Relaxed surfaces of Lu2Os (I4/mmm)

Miller indices refer to the conventional cell with roughly a = 3.3 Å, c = 12.2 Å. A slab's termination, or an adsorbate's site, needn't be the most stable one. Unless it was free, the lattice is the bulk crystal's, which may come from another functional.

A (001) slab (6 Lu and 3 Os atoms), relaxed in r2SCAN:
9
Lattice="3.3332 0 0 0 3.3332 0 0 0 30.9157" pbc="T T F"
Lu 0 0 7.613
Os 1.667 1.667 9.178
Lu 0 0 10.811
Lu 1.667 1.667 13.858
Os 0 0 15.458
Lu 1.667 1.667 17.058
Lu 0 0 20.105
Os 1.667 1.667 21.737
Lu 0 0 23.303
